Relaxed point defects in GeAs2Te4 (R-3m)

Each is one defect in a periodic cell, named by the atoms that it adds and removes. Nearby atoms may have rearranged, and its site needn't be the most stable one. Unless it was free, the lattice is the bulk crystal's, which may come from another functional.

Te in place of one Ge atom (As32Ge15Te65, charge +2), relaxed in r2SCAN+rVV10:
112
Lattice="8.188 -4.7273 -13.2562 0 9.4547 -13.2562 8.188 4.7273 13.2562" pbc="T T T"
Te 8.168 4.734 -21.242
Te 8.201 2.381 -18.561
Te 6.174 5.89 -18.574
Te 10.223 5.885 -18.561
As 8.207 0.031 -16.956
As 4.162 7.044 -16.968
As 12.261 7.047 -16.956
As 6.162 3.524 -16.927
As 10.255 3.524 -16.921
As 8.211 7.072 -16.93
Te 8.185 -2.282 -15.078
Te 2.121 8.23 -15.077
Te 14.258 8.235 -15.071
Te 6.141 1.193 -15.035
Te 10.232 1.187 -15.034
Te 4.1 4.723 -15.034
Te 8.186 4.726 -15.034
Te 12.273 4.722 -15.034
Te 6.146 8.263 -15.036
Te 10.222 8.264 -15.035
Ge 10.25 -1.147 -13.253
Ge 8.181 2.372 -13.264
Ge 12.274 2.364 -13.257
Ge 6.134 5.908 -13.263
Ge 10.222 5.907 -13.265
Ge 14.298 5.871 -13.258
Te 8.174 0.007 -11.491
Te 6.13 3.547 -11.489
Te 10.222 3.549 -11.489
Te 4.084 7.092 -11.492
Te 8.177 7.093 -11.49
Te 12.266 7.094 -11.488
As 8.153 -2.315 -9.58
As 6.109 1.223 -9.607
As 10.193 1.219 -9.611
As 4.073 4.745 -9.611
As 8.15 4.747 -9.607
As 12.228 4.741 -9.609
As 2.029 8.277 -9.578
As 6.113 8.279 -9.611
As 10.179 8.277 -9.606
As 14.267 8.275 -9.578
Te 6.12 -1.157 -7.976
Te 10.216 -1.158 -7.984
Te 4.077 2.38 -7.991
Te 8.167 2.38 -7.996
Te 12.252 2.376 -7.996
Te 2.037 5.904 -7.978
Te 6.124 5.914 -7.995
Te 10.209 5.913 -7.995
Te 14.296 5.907 -7.982
Te 4.088 9.457 -7.98
Te 8.161 9.453 -7.989
Te 12.245 9.454 -7.975
Te 4.117 -0.001 -5.282
Te 8.2 0.003 -5.266
Te 12.269 -0.001 -5.275
Te 2.068 3.55 -5.276
Te 6.156 3.543 -5.261
Te 10.236 3.543 -5.26
Te 14.32 3.552 -5.275
Te 4.108 7.08 -5.259
Te 8.194 7.074 -5.26
Te 12.282 7.075 -5.266
Te 6.146 10.611 -5.275
Te 10.243 10.612 -5.282
As 2.093 1.179 -3.678
As 6.18 1.178 -3.65
As 14.327 1.177 -3.674
As 8.207 11.771 -3.678
As 10.244 1.178 -3.645
As 4.133 4.715 -3.648
As 8.211 4.709 -3.648
As 12.286 4.711 -3.645
As 6.168 8.236 -3.645
As 10.251 8.233 -3.649
Te 4.098 2.363 -1.768
Te 8.186 2.363 -1.766
Te 12.277 2.364 -1.765
Te 6.141 5.906 -1.768
Te 10.233 5.907 -1.766
Te 8.189 9.448 -1.765
Ge 4.128 0.001 -0.003
Ge 8.18 0.001 0
Ge 12.23 0 0.001
Te 16.372 0 0
Ge 10.224 3.547 0.01
Ge 6.141 3.551 0.007
Ge 14.301 3.582 0.002
Ge 8.18 7.083 0.007
Ge 12.274 7.091 0
Ge 10.246 10.603 -0.001
Te 2.106 1.221 1.817
Te 6.139 1.192 1.778
Te 10.215 1.193 1.781
Te 14.242 1.226 1.819
Te 4.091 4.734 1.776
Te 8.175 4.73 1.779
Te 12.261 4.733 1.779
Te 6.131 8.267 1.779
Te 10.222 8.263 1.778
Te 8.179 11.737 1.823
As 4.101 2.408 3.702
As 8.151 2.383 3.673
As 12.197 2.412 3.714
As 6.103 5.931 3.668
As 10.197 5.93 3.672
As 8.153 9.421 3.7
Te 6.14 3.569 5.305
Te 10.186 3.571 5.322
Te 8.164 7.07 5.309
Te 8.193 4.72 7.985

Ge in place of one As atom (As31Ge17Te64, charge -1), relaxed in r2SCAN+rVV10:
112
Lattice="8.188 -4.7273 -13.2562 0 9.4547 -13.2562 8.188 4.7273 13.2562" pbc="T T T"
Te 8.161 4.735 -21.251
Te 8.196 2.353 -18.517
Te 6.153 5.898 -18.517
Te 10.243 5.902 -18.515
As 8.214 -0.016 -16.901
As 6.156 3.52 -16.906
As 10.269 3.519 -16.91
As 4.123 7.067 -16.901
As 8.211 7.081 -16.906
As 12.304 7.065 -16.9
Te 8.188 -2.368 -15.023
Te 6.135 1.176 -15.027
Te 10.237 1.178 -15.025
Te 4.091 4.721 -15.024
Te 8.191 4.724 -15.005
Te 12.282 4.726 -15.023
Te 2.047 8.27 -15.022
Te 6.141 8.273 -15.024
Te 10.236 8.273 -15.025
Te 14.33 8.27 -15.023
Ge 10.23 -1.176 -13.257
Ge 8.177 2.376 -13.252
Ge 6.144 5.903 -13.256
Ge 14.319 5.902 -13.257
Ge 4.106 2.373 -13.23
Ge 12.262 2.371 -13.233
Ge 10.212 5.902 -13.243
Ge 8.182 9.435 -13.232
Te 8.173 0.002 -11.486
Te 6.118 3.539 -11.51
Te 10.229 3.543 -11.499
Te 4.082 7.092 -11.485
Te 8.178 7.104 -11.507
Te 12.27 7.095 -11.486
As 8.146 -2.341 -9.61
As 6.12 1.211 -9.582
As 10.173 1.206 -9.579
Ge 8.153 4.743 -9.613
As 4.072 4.763 -9.579
As 12.222 4.762 -9.58
As 2.004 8.291 -9.608
As 6.092 8.265 -9.578
As 10.197 8.269 -9.582
As 14.284 8.288 -9.608
Te 6.115 -1.177 -7.995
Te 10.212 -1.178 -7.992
Te 4.076 2.376 -7.985
Te 8.161 2.353 -7.982
Te 12.248 2.377 -7.983
Te 2.018 5.913 -7.993
Te 6.106 5.923 -7.985
Te 10.225 5.931 -7.977
Te 14.31 5.914 -7.992
Te 4.069 9.466 -7.994
Te 8.163 9.453 -7.986
Te 12.258 9.466 -7.995
Te 4.104 -0.015 -5.262
Te 8.195 -0.029 -5.255
Te 12.287 -0.012 -5.259
Te 2.056 3.536 -5.262
Te 6.15 3.537 -5.265
Te 10.237 3.539 -5.268
Te 14.338 3.539 -5.26
Te 4.089 7.09 -5.263
Te 8.196 7.079 -5.265
Te 12.304 7.091 -5.253
Te 6.149 10.625 -5.26
Te 10.248 10.628 -5.262
As 14.35 1.162 -3.651
As 2.076 1.163 -3.65
As 6.172 1.167 -3.646
As 10.251 1.16 -3.638
As 4.127 4.712 -3.643
As 8.217 4.705 -3.621
As 12.298 4.71 -3.642
As 6.163 8.243 -3.64
As 10.256 8.244 -3.646
As 8.213 11.792 -3.65
Te 4.094 2.36 -1.771
Te 8.186 2.364 -1.779
Te 12.281 2.36 -1.774
Te 6.141 5.905 -1.775
Te 10.23 5.904 -1.782
Te 8.188 9.451 -1.77
Ge 4.091 0 0.001
Ge 12.269 0 0.001
Ge 16.368 -0.001 -0.001
Ge 6.13 3.541 0.015
Ge 10.231 3.543 0.012
Ge 14.318 3.548 0.001
Ge 8.182 7.093 0.014
Ge 10.23 10.63 0.001
Te 2.035 1.184 1.767
Te 6.126 1.186 1.766
Te 10.221 1.189 1.763
Te 14.313 1.185 1.767
Te 4.082 4.727 1.767
Te 8.175 4.73 1.771
Te 12.264 4.727 1.761
Te 6.131 8.274 1.768
Te 10.218 8.273 1.765
Te 8.177 11.818 1.768
As 8.146 2.374 3.649
As 12.24 2.385 3.65
As 10.199 5.931 3.65
As 4.053 2.383 3.651
As 6.094 5.93 3.65
As 8.147 9.471 3.651
Te 6.117 3.553 5.261
Te 10.209 3.551 5.261
Te 8.163 7.097 5.262
Te 8.197 4.716 7.993
